Relaxed surfaces of SbPd5Au2Hg2 (Cmmm)

Miller indices refer to the conventional cell with roughly a = 4.1 Å, b = 20.3 Å, c = 4.1 Å. A slab's termination, or an adsorbate's site, needn't be the most stable one. Unless it was free, the lattice is the bulk crystal's, which may come from another functional.

A (010) slab (2 Au, 2 Hg, 5 Pd and 1 Sb atoms), relaxed in RPBE:
10
Lattice="4.2205 0 0 0 4.2083 0 0 0 22.3265" pbc="T T F"
Hg 2.11 2.104 7.228
Au 0 0 7.273
Pd 2.11 0 9.26
Pd 0 2.104 9.261
Sb 0 0 11.163
Pd 2.11 2.104 11.163
Pd 2.11 0 13.067
Pd 0 2.104 13.065
Au 0 0 15.054
Hg 2.11 2.104 15.099

A (010) slab with O added as an adsorbate (4 Au, 4 Hg, 1 O, 10 Pd and 2 Sb atoms), relaxed in RPBE with the first 12 atoms held:
21
Lattice="4.2205 4.2083 0 -4.2205 4.2083 0 0 0 22.3265" pbc="T T F"
Au 0 0 6.023
Hg -2.11 2.104 5.978
Hg 2.11 2.104 5.978
Au 0 4.208 6.023
Pd 0 2.104 8.011
Pd -2.11 4.208 8.01
Pd 2.11 4.208 8.01
Pd 0 6.312 8.011
Sb 0 0 9.913
Pd -2.11 2.104 9.913
Pd 2.11 2.104 9.913
Sb 0 4.208 9.913
Pd 0.029 2.122 11.777
Pd -2.091 4.236 11.786
Pd 2.137 4.197 11.804
Pd -0.014 6.342 11.822
Au 0.027 4.228 13.725
Hg -2.069 2.128 13.75
Au -0.068 8.314 13.869
Hg -2.039 6.361 13.959
O 0.842 1.106 15.232

A (010) slab with O added as an adsorbate (4 Au, 4 Hg, 1 O, 10 Pd and 2 Sb atoms), relaxed in RPBE with the first 12 atoms held:
21
Lattice="4.2205 4.2083 0 -4.2205 4.2083 0 0 0 22.3265" pbc="T T F"
Au 0 0 6.023
Hg -2.11 2.104 5.978
Hg 2.11 2.104 5.978
Au 0 4.208 6.023
Pd 0 2.104 8.011
Pd -2.11 4.208 8.01
Pd 2.11 4.208 8.01
Pd 0 6.312 8.011
Sb 0 0 9.913
Pd -2.11 2.104 9.913
Pd 2.11 2.104 9.913
Sb 0 4.208 9.913
Pd -2.04 4.208 11.712
Pd 1.963 4.208 11.743
Pd 0.012 1.995 11.879
Pd 0.012 6.422 11.879
Au -0.277 4.208 13.77
Hg 2.186 2.464 13.978
Hg 2.186 5.953 13.978
Au -3.338 4.208 14.13
O 3.224 4.208 15.045

A (010) slab (4 Au, 4 Hg, 10 Pd and 2 Sb atoms), relaxed in RPBE with the first 12 atoms held:
20
Lattice="4.2205 4.2083 0 -4.2205 4.2083 0 0 0 22.3265" pbc="T T F"
Au 0 0 6.023
Hg -2.11 2.104 5.978
Hg 2.11 2.104 5.978
Au 0 4.208 6.023
Pd 0 2.104 8.011
Pd -2.11 4.208 8.01
Pd 2.11 4.208 8.01
Pd 0 6.312 8.011
Sb 0 0 9.913
Pd -2.11 2.104 9.913
Pd 2.11 2.104 9.913
Sb 0 4.208 9.913
Pd 0.007 2.097 11.819
Pd -2.092 4.208 11.822
Pd 2.113 4.208 11.822
Pd 0.007 6.319 11.819
Au -4.204 4.208 13.805
Au 0.013 4.208 13.804
Hg -2.098 2.102 13.863
Hg -2.098 6.315 13.863

A (010) slab with O2H added as an adsorbate (4 Au, 1 H, 4 Hg, 2 O, 10 Pd and 2 Sb atoms), relaxed in RPBE with the first 12 atoms held:
23
Lattice="4.2205 4.2083 0 -4.2205 4.2083 0 0 0 22.3265" pbc="T T F"
Au 0 0 6.023
Hg -2.11 2.104 5.978
Hg 2.11 2.104 5.978
Au 0 4.208 6.023
Pd 0 2.104 8.011
Pd -2.11 4.208 8.01
Pd 2.11 4.208 8.01
Pd 0 6.312 8.011
Sb 0 0 9.913
Pd -2.11 2.104 9.913
Pd 2.11 2.104 9.913
Sb 0 4.208 9.913
Pd 0.011 2.101 11.802
Pd -2.113 4.221 11.806
Pd 2.132 4.2 11.816
Pd -0.008 6.338 11.826
Hg -2.096 2.116 13.807
Au 0.018 4.216 13.753
Hg -2.081 6.331 13.862
Au -0.062 8.351 13.851
O 0.85 1.109 15.628
O -2.544 4.508 16.538
H -3.184 4.377 17.265
